Relaxed point defects in NbAsRu (F-43m)

Each is one defect in a periodic cell, named by the atoms that it adds and removes. Nearby atoms may have rearranged, and its site needn't be the most stable one. Unless it was free, the lattice is the bulk crystal's, which may come from another functional.

One Nb vacancy (As16Nb15Ru16, charge +3), relaxed in r2SCAN:
47
Lattice="-5.9351 5.9351 -5.9351 5.9351 5.9351 -5.9351 -5.9351 -5.9351 -5.9351" pbc="T T T"
As -2.886 2.891 -14.75
Ru -4.424 4.426 -13.369
As -3.013 0.02 -11.853
Nb -8.941 2.926 -11.908
As -5.939 2.979 -11.855
Nb -5.932 5.937 -11.872
As -2.972 5.937 -11.859
Nb -2.925 8.941 -11.904
Nb -2.943 2.94 -11.825
As -0.025 3.043 -11.84
Ru -10.508 1.357 -10.523
Ru -1.324 10.517 -10.536
Ru -4.451 1.5 -10.375
Ru -7.453 4.414 -10.408
Ru -1.51 4.451 -10.369
Ru -4.413 7.454 -10.4
As -2.886 -2.88 -8.978
As 2.876 2.89 -8.978
As -5.934 5.924 -8.961
Nb -8.941 -0.036 -8.949
As -5.94 0.012 -8.887
Nb -2.939 0.047 -8.939
Nb -0.057 2.946 -8.931
Nb -6.007 2.994 -8.878
As -0.009 5.936 -8.896
Nb -2.999 5.99 -8.87
Nb 0.023 8.939 -8.943
As -0.02 0.028 -8.828
As -3.054 3.048 -8.821
Ru -4.418 -1.49 -7.452
Ru -7.455 1.471 -7.46
Ru -1.459 7.445 -7.455
Ru -1.508 1.504 -7.427
Ru 1.495 4.43 -7.445
Ru -4.54 4.542 -7.335
Nb -5.931 0.003 -5.938
As -2.974 0.009 -5.928
As -5.928 2.907 -5.944
Nb -2.996 3.001 -5.884
As -0.01 2.972 -5.93
As -2.923 5.928 -5.935
Nb 0 5.934 -5.94
Ru -4.415 1.479 -4.423
Ru -1.457 4.422 -4.431
Nb -2.926 -0.034 -2.934
Nb 0.028 2.934 -2.935
Ru -1.329 1.348 -1.364

One Nb vacancy (As16Nb15Ru16, charge +4, atomic moments summing to 0.9 μB), relaxed in r2SCAN:
47
Lattice="-5.9351 5.9351 -5.9351 5.9351 5.9351 -5.9351 -5.9351 -5.9351 -5.9351" pbc="T T T"
As -2.879 2.886 -14.746
Ru -4.422 4.427 -13.363
As -3.02 0.016 -11.855
Nb -8.941 2.925 -11.909
As -5.934 2.98 -11.861
As -0.015 3.056 -11.858
As -2.968 5.938 -11.859
Nb -2.941 2.935 -11.826
Ru 1.308 1.317 -10.559
Ru -1.315 10.529 -10.543
Ru -4.462 1.507 -10.369
Ru -7.456 4.412 -10.403
Ru -1.51 4.449 -10.366
Ru -4.413 7.456 -10.401
As -2.881 -2.878 -8.982
As 2.874 2.882 -8.988
As -5.927 5.938 -8.978
Nb -8.939 -0.034 -8.946
As -5.935 0.007 -8.89
Nb -2.939 0.048 -8.939
Nb -0.04 2.94 -8.933
Nb -5.989 2.998 -8.876
As -0.004 5.94 -8.902
Nb -2.999 5.986 -8.869
Nb 0.034 8.937 -8.937
As -0.013 0.011 -8.816
As -3.056 3.057 -8.813
Ru -4.42 -1.486 -7.451
Ru -7.455 1.474 -7.461
Ru -1.467 7.445 -7.452
Ru -1.509 1.509 -7.427
Ru 1.483 4.426 -7.45
Ru -4.586 4.576 -7.299
Nb 3.008 3.01 -5.973
Nb -5.933 0.005 -5.937
As -2.968 0.009 -5.929
Nb 0.001 0.003 -5.936
As -5.924 2.894 -5.932
Nb -2.998 3.003 -5.887
As -0.005 2.968 -5.928
As -2.908 5.93 -5.937
Nb 0.003 5.936 -5.938
Ru -4.416 1.478 -4.422
Ru -1.467 4.425 -4.431
Nb -2.928 -0.036 -2.93
Nb 0.037 2.937 -2.938
Ru -1.32 1.336 -1.347

One As vacancy (As15Nb16Ru16, charge -1, atomic moments summing to 1.7 μB), relaxed in r2SCAN:
47
Lattice="-5.9351 5.9351 -5.9351 5.9351 5.9351 -5.9351 -5.9351 -5.9351 -5.9351" pbc="T T T"
Ru -7.405 4.46 -16.325
Ru -4.45 4.439 -13.36
As -5.941 2.943 -11.858
Nb -8.895 2.97 -11.855
Nb -2.971 2.958 -11.876
As -2.997 5.947 -11.879
Nb -2.956 8.897 -11.893
Nb -11.824 0.044 -11.834
As -8.876 0.025 -11.847
Ru -4.442 1.461 -10.414
Ru 1.468 1.513 -10.354
Ru -1.515 4.457 -10.397
Ru -4.451 7.418 -10.388
As -8.894 -2.965 -8.903
Nb -8.894 0.01 -8.906
As -5.94 0.011 -8.93
Nb -2.972 -0.004 -8.919
As 0.013 0.013 -8.86
Nb -5.963 2.968 -8.908
As -3.01 2.968 -8.902
Nb -0.091 2.963 -8.911
Nb -2.971 5.936 -8.901
As 0.014 5.926 -8.947
As -2.959 8.904 -8.905
Nb 0.005 8.902 -8.908
Ru 1.476 4.415 -7.464
Ru -7.405 -4.441 -7.417
Ru -4.446 -1.485 -7.433
Ru -7.399 1.459 -7.402
Ru -1.515 1.475 -7.421
Ru -4.444 4.468 -7.409
Ru -1.471 7.411 -7.431
Nb -5.959 0.017 -5.96
Nb 0.051 5.887 -5.99
As 2.995 5.912 -5.959
As -5.922 -2.925 -5.921
As -2.997 -0.009 -5.923
Nb -0.025 -0.021 -5.922
As 0.014 2.927 -5.947
As -5.939 2.996 -5.942
Nb -2.971 2.975 -5.945
Ru -1.465 -1.456 -4.471
Ru -4.453 1.497 -4.46
Ru -1.467 4.441 -4.469
Nb -2.957 -0.004 -2.978
Nb 0.013 2.969 -2.975
As -0.003 -0.004 -2.939

One interstitial Nb atom (As16Nb17Ru16, charge +3), relaxed in r2SCAN:
49
Lattice="-5.9351 5.9351 -5.9351 5.9351 5.9351 -5.9351 -5.9351 -5.9351 -5.9351" pbc="T T T"
As -5.886 5.879 -14.779
Ru -4.455 4.459 -13.362
Ru -1.484 1.487 -13.345
Nb -3.066 3.047 -11.962
Nb -8.883 2.948 -11.865
As -5.964 2.96 -11.87
Nb -0.023 5.949 -11.859
As -2.973 5.984 -11.87
As -0.007 8.878 -11.857
Ru -1.48 -1.47 -10.383
Ru -10.379 1.453 -10.414
Ru -4.436 1.488 -10.389
Nb -1.431 1.512 -10.359
Ru -7.415 4.438 -10.391
Ru -1.518 4.441 -10.415
Ru 1.482 7.416 -10.385
Nb -8.876 0.006 -8.923
As -5.955 -0.002 -8.907
As -8.902 2.956 -8.91
Nb -5.946 2.96 -8.912
As -3.021 3.015 -8.85
As -0.005 5.928 -8.91
Nb 2.969 5.932 -8.892
Nb -2.959 5.953 -8.925
As -2.967 8.881 -8.903
Nb -0.012 8.88 -8.915
Nb -3.063 -0.09 -8.822
Nb 0.083 3.052 -8.816
Ru -4.462 -1.49 -7.398
Ru -7.414 1.48 -7.436
Ru -1.512 1.457 -7.428
Ru -4.44 4.445 -7.431
Ru 1.535 4.48 -7.381
Ru -1.473 7.416 -7.433
As -5.889 -2.914 -5.99
Nb -5.839 5.848 -6.024
As 2.939 5.893 -5.975
As -2.972 0 -5.889
Nb -0.026 0.011 -5.919
Nb -2.955 2.947 -5.921
As -0.006 2.953 -5.938
Nb 2.971 2.977 -5.936
As -2.914 5.933 -5.935
Nb 0.023 5.932 -5.94
Ru 1.474 1.485 -4.454
Ru -1.471 4.441 -4.456
As -0.011 0.013 -2.986
As -2.963 2.959 -2.991
Nb -0.013 2.961 -2.981

One interstitial Nb atom (As16Nb17Ru16, charge +2, atomic moments summing to 0.9 μB), loosely relaxed in r2SCAN:
49
Lattice="-5.9351 5.9351 -5.9351 5.9351 5.9351 -5.9351 -5.9351 -5.9351 -5.9351" pbc="T T T"
As -5.885 5.881 -14.785
Ru -4.468 4.463 -13.369
Ru -1.483 1.483 -13.346
Nb -3.055 3.049 -11.952
As -8.87 0.005 -11.861
Nb -5.929 0.004 -11.87
Nb -8.895 2.956 -11.869
As -5.958 2.96 -11.863
Nb -0.013 5.939 -11.868
As -2.965 5.964 -11.862
Nb -2.958 8.901 -11.869
As -0.005 8.877 -11.858
Ru -10.384 1.472 -10.396
Ru -4.447 1.484 -10.391
Nb -1.471 1.487 -10.376
Ru -7.419 4.444 -10.392
Ru -1.494 4.446 -10.396
Ru -1.478 10.389 -10.389
Nb -8.89 0.002 -8.914
As -5.95 0.002 -8.907
As -8.892 2.96 -8.909
Nb -5.942 2.961 -8.912
As -3.016 3.015 -8.852
Nb -2.961 5.945 -8.916
As -0.004 5.945 -8.909
As -2.964 8.887 -8.906
Nb -0.006 8.89 -8.913
Nb -3.051 -0.082 -8.824
Nb 0.082 3.046 -8.823
Ru -4.475 -1.504 -7.405
Ru -7.418 1.48 -7.43
Ru -1.489 1.476 -7.422
Ru -4.431 4.435 -7.436
Ru 1.521 4.474 -7.4
Ru -1.479 7.417 -7.428
As -5.886 -2.918 -5.985
Nb -5.842 5.847 -6.02
As 2.927 5.885 -5.983
As -2.968 0.002 -5.908
Nb -0.012 0.005 -5.926
Nb -2.959 2.955 -5.925
As -0.001 2.961 -5.919
Ru -4.453 1.48 -4.452
Ru 1.483 1.485 -4.455
Ru -1.477 4.447 -4.455
Nb -2.959 0.004 -2.971
As -0.007 0.009 -2.986
As -2.962 2.96 -2.984
Nb -0.009 2.958 -2.977

One interstitial As atom (As17Nb16Ru16, charge +1), loosely relaxed in r2SCAN:
49
Lattice="-5.9351 5.9351 -5.9351 5.9351 5.9351 -5.9351 -5.9351 -5.9351 -5.9351" pbc="T T T"
As -2.969 2.968 -14.834
As -5.851 5.825 -14.664
Ru -7.431 1.486 -13.339
Ru -1.503 1.499 -13.349
Ru -4.429 4.417 -13.329
Nb -8.9 2.954 -11.859
As -5.943 2.964 -11.857
Nb -2.98 2.986 -11.859
As -2.972 5.95 -11.87
Nb -2.966 8.893 -11.869
As -0.006 8.885 -11.862
As -8.945 0.022 -11.843
Nb -5.94 5.925 -11.83
As -1.167 1.366 -10.518
Ru -7.43 -1.469 -10.384
Ru -1.496 -1.483 -10.371
Ru -4.462 1.484 -10.387
Ru 1.417 1.492 -10.374
Ru -1.499 4.487 -10.39
Ru 1.481 7.418 -10.379
As -2.97 -2.968 -8.896
Nb -8.9 0.012 -8.915
As -5.941 0.009 -8.902
Nb -2.969 0.017 -8.89
Nb -5.936 2.958 -8.914
As -3.009 3.002 -8.863
As 2.939 2.957 -8.908
Nb -2.967 5.937 -8.908
As -0.003 5.95 -8.894
Nb -0.006 8.877 -8.895
Nb -0.05 3.019 -8.847
Ru -4.423 -1.455 -7.458
Ru -4.396 4.403 -7.468
Ru -7.429 1.483 -7.43
Ru -1.494 1.481 -7.381
Ru 1.481 4.447 -7.425
Nb -5.907 5.791 -6.075
As -5.844 -2.791 -6.045
As 2.857 5.866 -5.998
Nb -5.94 0.039 -5.947
As -2.974 -0.003 -5.917
Nb -2.968 2.964 -5.932
As -0.001 2.974 -5.913
Nb -0.025 5.936 -5.935
Ru -1.495 -1.495 -4.452
Ru 1.482 1.492 -4.453
Nb -2.969 0.002 -2.976
As -0.008 0.006 -2.979
Nb -0.005 2.976 -2.99

One interstitial As atom (As17Nb16Ru16, charge -1), relaxed in r2SCAN:
49
Lattice="-5.9351 5.9351 -5.9351 5.9351 5.9351 -5.9351 -5.9351 -5.9351 -5.9351" pbc="T T T"
As -5.885 5.877 -14.749
Ru -4.479 4.459 -13.384
Ru -7.416 1.482 -13.315
Ru -1.475 1.497 -13.332
Nb -5.945 -0.003 -11.862
Nb -8.892 2.966 -11.859
Nb -2.96 3.097 -11.88
As -2.984 5.979 -11.878
Nb -2.971 8.864 -11.873
As -8.936 0.022 -11.833
As -5.895 2.952 -11.833
Nb -5.941 5.916 -11.849
As -1.491 1.415 -10.658
Ru -7.418 -1.463 -10.381
Ru -4.388 1.472 -10.376
Ru 1.426 1.502 -10.374
Ru -7.417 4.434 -10.378
Ru -1.5 4.532 -10.374
Ru -1.459 10.328 -10.364
As -8.886 -2.976 -8.885
Nb -5.938 -2.965 -8.902
Nb -8.907 0.017 -8.921
As -5.906 0.018 -8.91
Nb -2.915 -0.011 -8.853
Nb -5.92 2.946 -8.928
Nb -0.06 2.978 -8.886
As 2.945 2.955 -8.91
As 0.015 5.95 -8.891
Nb -2.973 5.954 -8.89
As -2.974 8.893 -8.896
Nb 0.006 8.883 -8.894
As -3.005 3.024 -8.833
Ru -4.404 4.426 -7.456
Ru 1.45 4.414 -7.456
Ru -4.437 -1.478 -7.446
Ru -7.418 1.484 -7.432
Ru -1.487 1.479 -7.37
As -5.845 -2.811 -6.012
Nb -5.905 5.8 -5.975
As 2.853 5.767 -6.044
Nb -5.93 0.038 -5.945
As -2.965 -0.013 -5.909
As -5.925 2.933 -5.932
Nb -2.963 2.98 -5.921
As -0.004 2.972 -5.917
Ru -4.432 1.479 -4.442
Ru 1.467 1.487 -4.442
Nb -2.962 -0.009 -2.97
As -0.021 0.012 -2.95

One interstitial As atom (As17Nb16Ru16, charge -2, atomic moments summing to 0.9 μB), relaxed in r2SCAN:
49
Lattice="-5.9351 5.9351 -5.9351 5.9351 5.9351 -5.9351 -5.9351 -5.9351 -5.9351" pbc="T T T"
As -2.952 2.959 -14.816
As -5.892 5.875 -14.755
Ru -4.481 4.464 -13.383
Ru -7.417 1.482 -13.311
Ru -1.476 1.497 -13.329
Nb -5.944 -0.005 -11.861
Nb -8.895 2.967 -11.857
Nb -2.966 3.111 -11.876
Nb -5.941 5.921 -11.851
As -2.985 5.979 -11.876
Nb -2.972 8.86 -11.875
As -8.934 0.022 -11.832
As -5.898 2.95 -11.832
As -1.482 1.43 -10.686
Ru -7.42 -1.469 -10.379
Ru -4.389 1.472 -10.381
Ru 1.425 1.497 -10.377
Ru -7.415 4.438 -10.375
Ru -1.501 4.541 -10.366
Ru -1.46 10.314 -10.357
Nb -5.937 -2.964 -8.897
Nb -8.908 0.018 -8.924
As -5.904 0.017 -8.911
Nb -2.909 -0.014 -8.868
Nb -5.919 2.944 -8.93
Nb -0.065 2.98 -8.892
As 2.942 2.954 -8.909
Nb 2.972 5.926 -8.896
Nb -2.97 5.958 -8.887
As 0.013 5.956 -8.885
As -2.974 8.886 -8.888
Nb 0.003 8.878 -8.889
As -3 3.024 -8.839
Ru -4.426 -1.47 -7.452
Ru -4.404 4.423 -7.456
Ru 1.445 4.411 -7.461
Ru -7.418 1.483 -7.435
Ru -1.485 1.478 -7.379
As -5.843 -2.783 -6.009
As 2.853 5.746 -6.035
Nb -5.905 5.782 -5.965
Nb -5.929 0.043 -5.944
As -2.963 -0.008 -5.913
As -5.922 2.93 -5.933
Nb -2.962 2.975 -5.923
As -0.006 2.968 -5.92
Ru -4.426 1.477 -4.44
Ru 1.46 1.489 -4.442
As -0.019 0.014 -2.943

Nb in place of one Ru atom (As16Nb17Ru15, charge +1, atomic moments summing to 1.8 μB), loosely relaxed in r2SCAN:
48
Lattice="-5.9351 5.9351 -5.9351 5.9351 5.9351 -5.9351 -5.9351 -5.9351 -5.9351" pbc="T T T"
Nb -5.944 2.953 -14.821
As -2.983 2.966 -14.831
Nb -2.943 5.887 -14.787
As -5.949 5.899 -14.736
Ru -4.456 4.412 -13.318
Ru -1.495 7.415 -13.347
Nb -5.934 0 -11.863
Nb -2.977 2.964 -11.866
As -2.989 5.944 -11.858
Nb -0.013 5.952 -11.876
As -8.893 0.021 -11.835
As -2.983 0.009 -11.846
As -5.948 2.955 -11.846
As 0 8.861 -11.847
Nb 1.296 1.425 -10.436
Ru -4.459 1.478 -10.383
Ru -1.52 4.491 -10.376
Ru 1.477 7.413 -10.383
Ru -1.51 10.348 -10.394
As -2.982 -2.973 -8.891
As -5.948 0.009 -8.902
Nb -2.976 -0.006 -8.895
As 2.906 2.909 -8.947
Nb -5.949 2.957 -8.904
As -2.971 2.958 -8.899
Nb -2.977 5.926 -8.9
Nb 2.963 5.922 -8.888
As 0.003 5.958 -8.902
Nb -0.053 3.063 -8.797
Ru -4.491 4.41 -7.453
Ru -4.456 -1.457 -7.448
Ru -1.519 1.487 -7.372
Ru 1.459 4.472 -7.391
Ru -1.481 7.414 -7.432
Nb -6.022 5.795 -6.068
As -5.956 -2.881 -5.958
Nb -2.945 -2.929 -5.974
As -2.988 -0.002 -5.912
Nb -0.013 -0.014 -5.912
Nb -2.978 2.963 -5.937
As 0.002 2.957 -5.899
Nb 2.963 2.974 -5.941
Ru 1.477 1.482 -4.453
Ru -1.496 -1.486 -4.447
Ru -1.48 4.431 -4.45
As 0.001 0.01 -2.998
Nb -0.008 2.975 -2.975
Ru -1.511 1.467 -1.516

Nb in place of one Ru atom (As16Nb17Ru15, charge +3), loosely relaxed in r2SCAN:
48
Lattice="-5.9351 5.9351 -5.9351 5.9351 5.9351 -5.9351 -5.9351 -5.9351 -5.9351" pbc="T T T"
Ru -7.314 4.499 -16.29
Nb -2.924 5.867 -14.769
As -6.06 5.608 -14.511
Ru -1.49 7.434 -13.35
Ru -7.461 1.487 -13.339
Ru -4.403 4.364 -13.271
Nb -5.969 0.015 -11.864
As -0.026 3.004 -11.881
As -2.973 5.959 -11.856
As -2.968 0.03 -11.848
As -9.021 0.051 -11.787
As -5.974 2.933 -11.827
Nb -2.938 2.934 -11.846
Nb -5.902 5.904 -11.796
Ru -4.458 1.466 -10.379
Ru -1.477 4.528 -10.408
Nb 1.008 1.247 -10.155
As -2.964 -2.95 -8.903
As -5.949 0.011 -8.907
Nb -2.988 0.008 -8.921
As 2.853 2.897 -8.946
Nb -5.968 2.956 -8.926
As -2.972 2.951 -8.926
Nb -2.972 5.951 -8.91
As 0.007 6.035 -8.908
Nb 0.033 8.82 -8.871
Nb -0.129 3.269 -8.798
Ru -1.377 1.452 -7.491
Ru -4.451 4.413 -7.503
Ru -4.446 -1.486 -7.418
Ru 1.49 4.532 -7.389
Nb -5.925 0.033 -5.969
Nb -2.935 2.967 -5.996
Nb -3.051 -3.011 -5.896
As -2.96 0.014 -5.947
As -5.909 2.948 -5.931
As 0.025 2.971 -5.918
Nb 2.999 3.019 -5.943
Ru -1.527 -1.498 -4.467
Ru -4.421 1.492 -4.491
Ru 1.512 1.519 -4.464
Ru -1.491 4.441 -4.476
As 0.007 0.018 -3.057
Nb -2.964 0.004 -2.987
As -2.971 2.965 -2.979
Nb 0.005 2.999 -3.003
Ru -1.475 1.5 -1.563
Nb -0.128 -0.123 -0.29

Nb in place of one Ru atom (As16Nb17Ru15, charge +2, atomic moments summing to 0.9 μB), loosely relaxed in r2SCAN:
48
Lattice="-5.9351 5.9351 -5.9351 5.9351 5.9351 -5.9351 -5.9351 -5.9351 -5.9351" pbc="T T T"
Nb -5.368 6.496 -17.223
Nb -3.172 6.101 -15.003
Nb -5.925 3.01 -14.755
As -2.934 3.056 -14.777
As -2.959 8.891 -14.823
Ru -7.401 1.526 -13.282
Ru -1.475 1.549 -13.318
Ru -4.408 4.532 -13.325
Ru -1.443 7.531 -13.282
As -0.008 3.033 -11.858
As -8.862 0.024 -11.849
Nb -5.919 0.045 -11.817
As -5.926 3.037 -11.813
Nb -2.93 3.04 -11.83
As -2.906 5.976 -11.836
Nb 0.028 5.972 -11.824
As -3.044 0.121 -11.732
As 0.107 8.854 -11.742
Ru -1.469 -1.458 -10.315
Ru -7.404 -1.414 -10.337
Ru -4.433 1.531 -10.326
Ru -1.404 4.464 -10.323
Ru 1.519 7.459 -10.336
Nb 0.201 2.816 -9.053
Nb -5.923 -2.89 -8.855
Nb -5.849 2.962 -8.895
Nb 2.936 6.038 -8.91
As -2.937 -2.927 -8.81
As -5.931 0.043 -8.812
Nb -2.927 0.027 -8.82
As -0.016 0.005 -8.826
As -2.883 3.013 -8.842
Nb -2.91 5.957 -8.849
As 0.025 5.952 -8.824
Ru -1.408 1.533 -7.391
Ru -4.381 4.475 -7.384
Ru 1.588 4.493 -7.372
Ru -4.399 -1.464 -7.328
Nb 4.776 4.821 -7.05
As -2.909 0.025 -5.881
Nb 0.027 0.033 -5.891
Nb -2.907 3.014 -5.902
As 0.024 3.034 -5.905
Nb -3.143 -3.107 -5.751
Nb 2.936 2.949 -5.826
Ru 1.512 1.527 -4.405
Ru -1.459 -1.438 -4.339
As 0.109 0.114 -3.012

Nb in place of one As atom (As15Nb17Ru16, charge -2, atomic moments summing to 1.8 μB), relaxed in r2SCAN:
48
Lattice="-5.9351 5.9351 -5.9351 5.9351 5.9351 -5.9351 -5.9351 -5.9351 -5.9351" pbc="T T T"
As -2.968 2.968 -14.837
Ru -4.458 4.445 -13.358
As -8.913 0.005 -11.866
Nb -5.958 0.02 -11.856
As -5.933 2.976 -11.867
Nb -2.969 2.967 -11.88
As -0.005 2.962 -11.868
As -2.96 5.941 -11.873
Nb -5.912 5.956 -11.899
Ru -4.436 1.477 -10.397
Ru -7.396 4.471 -10.411
Ru -1.502 4.457 -10.397
Ru -1.477 10.389 -10.388
Nb -8.903 -0.023 -8.91
As -5.935 0.004 -8.896
Nb -2.97 -0.003 -8.909
As -0.006 0.002 -8.909
Nb -5.904 2.966 -8.91
As -2.969 2.969 -8.901
Nb -0.033 2.967 -8.91
As -5.931 5.937 -8.908
Nb -2.967 5.936 -8.909
As -0.002 5.934 -8.897
Nb -0.001 8.901 -8.909
Ru -4.458 -1.483 -7.431
Ru -7.395 1.465 -7.405
Ru -1.502 1.478 -7.419
Ru -4.435 4.456 -7.418
Ru 1.457 4.47 -7.405
Ru -1.477 7.417 -7.431
Nb -2.968 -2.968 -5.963
Nb -5.913 -0.022 -5.92
As -2.96 -0.001 -5.931
As -5.933 2.964 -5.935
Nb -2.968 2.967 -5.941
As -0.002 2.974 -5.936
Nb 2.967 2.966 -5.919
As 2.958 5.932 -5.939
Ru -4.476 -4.471 -4.476
Ru -4.461 1.488 -4.46
Ru 1.474 1.48 -4.454
Ru -1.476 4.446 -4.46
Nb -2.968 -2.966 -2.969
Nb -2.969 0.022 -2.976
Nb -0.001 2.967 -2.974
As 2.967 2.969 -2.969
Ru -1.479 1.488 -1.488
Nb -0.026 -0.022 -0.029

Nb in place of one As atom (As15Nb17Ru16, charge -4), relaxed in r2SCAN:
48
Lattice="-5.9351 5.9351 -5.9351 5.9351 5.9351 -5.9351 -5.9351 -5.9351 -5.9351" pbc="T T T"
Ru -4.449 4.447 -13.367
As -5.929 2.981 -11.872
Nb -2.969 2.967 -11.878
As -0.009 2.956 -11.872
As -2.953 5.937 -11.869
Nb -5.898 5.964 -11.906
Nb -5.973 0.028 -11.848
Ru 1.412 1.422 -10.452
Ru -7.346 4.518 -10.457
Ru -4.437 1.485 -10.39
Ru -1.5 4.448 -10.389
Ru -1.486 10.382 -10.392
Nb -8.899 0.036 -8.91
As -5.93 -0.002 -8.893
Nb -2.97 0 -8.91
As -0.01 -0.002 -8.915
Nb -5.951 2.961 -8.911
As -2.969 2.969 -8.903
Nb 0.012 2.973 -8.907
Nb -2.967 5.932 -8.909
As -0.006 5.94 -8.894
Nb -0.001 8.901 -8.91
Ru -4.448 -1.492 -7.43
Ru -7.342 1.415 -7.354
Ru -1.5 1.487 -7.428
Ru -4.439 4.448 -7.427
Ru 1.405 4.517 -7.357
Ru -1.488 7.425 -7.429
Nb 2.966 2.965 -5.976
Nb 5.896 5.906 -5.97
Nb -2.967 -2.968 -5.905
Nb -5.899 -0.03 -5.912
As -2.952 0.004 -5.935
As -5.93 2.96 -5.929
Nb -2.968 2.967 -5.945
As -0.006 2.977 -5.93
As -2.987 5.936 -5.935
As 2.951 5.936 -5.935
Ru -4.451 1.486 -4.453
Ru 1.484 1.487 -4.457
Ru -1.487 4.448 -4.452
Nb -2.966 -2.966 -2.966
Nb -2.972 -0.036 -2.977
As 0.007 0.007 -2.978
As -2.968 2.968 -2.968
Nb -0.002 2.967 -2.975
As 2.967 2.969 -2.971
Ru -1.488 1.485 -1.495

Nb in place of one As atom (As15Nb17Ru16, charge -3, atomic moments summing to 0.9 μB), relaxed in r2SCAN:
48
Lattice="-5.9351 5.9351 -5.9351 5.9351 5.9351 -5.9351 -5.9351 -5.9351 -5.9351" pbc="T T T"
Ru -4.45 4.45 -13.365
As -8.923 0.008 -11.862
Nb -5.969 0.023 -11.854
Nb -8.902 2.966 -11.855
As -5.93 2.979 -11.874
Nb -2.969 2.967 -11.883
As -0.008 2.958 -11.874
As -2.949 5.944 -11.876
Nb -5.9 5.958 -11.9
As 0.004 8.898 -11.864
Ru 1.417 1.45 -10.423
Ru -4.432 1.477 -10.398
Ru -7.353 4.486 -10.423
Ru -1.505 4.457 -10.398
Nb -8.9 0.017 -8.911
As -5.931 -0.004 -8.896
Nb -2.97 -0.005 -8.908
As -0.01 -0.005 -8.912
Nb -5.902 2.964 -8.909
As -2.969 2.969 -8.902
Nb -0.035 2.97 -8.907
Nb -2.967 5.938 -8.909
As -0.005 5.942 -8.897
Nb -0.001 8.901 -8.91
Ru -4.449 -1.49 -7.427
Ru -7.351 1.448 -7.389
Ru -1.505 1.477 -7.419
Ru -4.432 4.458 -7.418
Ru 1.413 4.488 -7.389
Ru -1.487 7.423 -7.427
Nb 2.966 2.966 -5.961
Nb 5.897 5.911 -5.965
Nb -5.902 -0.024 -5.919
As -2.949 -0.005 -5.927
Nb -2.968 2.967 -5.94
As -0.005 2.975 -5.93
As 2.948 5.93 -5.941
Ru -4.453 1.485 -4.456
Ru 1.483 1.485 -4.459
Ru -1.485 4.448 -4.455
Ru 4.449 4.448 -4.459
Nb -2.968 -2.966 -2.968
Nb -2.972 -0.017 -2.976
As 0.007 0.008 -2.976
As -2.969 2.968 -2.968
Nb -0.001 2.967 -2.975
As 2.967 2.969 -2.97
Ru -1.487 1.483 -1.493

Ru in place of one As atom (As15Nb16Ru17, charge -4, atomic moments summing to 0.9 μB), relaxed in r2SCAN:
48
Lattice="-5.9351 5.9351 -5.9351 5.9351 5.9351 -5.9351 -5.9351 -5.9351 -5.9351" pbc="T T T"
Nb -2.963 6.007 -14.832
Ru -7.433 1.499 -13.363
Ru -4.44 4.451 -13.375
As -8.926 0.007 -11.864
As -5.926 2.981 -11.879
Nb -2.97 2.963 -11.878
As -0.006 2.957 -11.872
As -2.95 5.934 -11.864
Nb -5.896 5.969 -11.916
As 0.005 8.89 -11.861
Nb -5.98 0.033 -11.845
Ru -7.323 4.535 -10.483
Ru -7.432 -1.484 -10.379
Ru 1.405 1.429 -10.444
Ru -4.446 1.49 -10.387
Ru -1.496 4.436 -10.38
As -5.926 -0.01 -8.894
Nb -2.971 -0.001 -8.915
As -0.007 -0.003 -8.914
Ru -8.86 2.981 -8.895
Nb -6.007 2.964 -8.905
As -2.98 2.97 -8.901
Nb 0.031 2.976 -8.899
Nb 2.959 5.844 -8.907
Nb -2.971 5.935 -8.909
As -0.011 5.948 -8.897
Nb -0.002 8.902 -8.914
Ru -4.437 -1.501 -7.427
Ru -1.497 1.494 -7.438
Ru -4.447 4.449 -7.428
Ru -7.315 1.383 -7.334
Ru 1.368 4.532 -7.345
Nb 2.962 2.965 -6.04
Nb -2.967 -2.96 -5.871
Nb -5.892 -0.042 -5.905
As -2.947 0.005 -5.936
Nb -2.972 2.968 -5.943
As -0.011 2.976 -5.924
As 2.946 5.934 -5.937
Ru 1.491 1.495 -4.469
Ru 4.445 4.444 -4.469
Ru -4.442 1.476 -4.444
As 0.007 0.01 -2.984
As -2.965 2.961 -2.967
Nb -0.001 2.965 -2.975
As 2.97 2.97 -2.981
Ru -1.492 1.477 -1.499
Nb -0.032 -0.025 -0.032

As in place of one Nb atom (As17Nb15Ru16, charge +4), loosely relaxed in r2SCAN:
48
Lattice="-5.9351 5.9351 -5.9351 5.9351 5.9351 -5.9351 -5.9351 -5.9351 -5.9351" pbc="T T T"
Nb -3.012 5.897 -14.877
Ru -4.454 4.408 -13.371
Ru -1.524 7.412 -13.388
Ru -1.431 1.329 -13.181
As -8.797 0.009 -11.859
As -5.969 2.962 -11.878
As 0 3.079 -11.862
As -2.986 5.938 -11.882
Nb -0.025 5.927 -11.889
Nb -2.96 8.909 -11.915
Nb -2.975 2.95 -11.844
Ru -4.488 1.472 -10.399
Ru -1.527 4.451 -10.394
Ru 1.488 7.402 -10.375
As 2.897 2.905 -8.961
As -5.928 5.913 -9.014
Nb -0.026 8.934 -8.965
As -5.967 -0.014 -8.904
Nb -2.968 0.022 -8.928
Nb -0.057 2.931 -8.941
Nb -5.953 2.965 -8.905
As -3 2.973 -8.891
Nb -2.995 5.941 -8.913
As -0.017 5.932 -8.917
As -0.003 0.004 -8.805
As 2.997 8.836 -8.849
Ru -4.454 -1.493 -7.46
Ru 1.456 4.414 -7.46
Ru -1.507 7.429 -7.466
Ru -1.523 1.478 -7.428
Ru -4.458 4.456 -7.412
As -5.816 5.792 -6.059
Nb -3.012 -3.002 -5.984
Nb -0.024 -0.02 -5.951
As -5.93 2.849 -5.952
Nb -0.047 5.923 -5.951
As -2.978 -0.016 -5.926
As -0.018 2.947 -5.931
Nb -2.99 2.957 -5.933
As 2.738 5.924 -5.944
Ru -4.548 -4.545 -4.56
Ru 4.497 4.617 -4.62
Ru -1.523 -1.513 -4.459
Ru 1.484 1.496 -4.469
Ru -1.507 4.406 -4.443
Nb -2.955 -0.04 -2.958
As 3 3.022 -3.037
Nb -0.021 2.903 -2.928
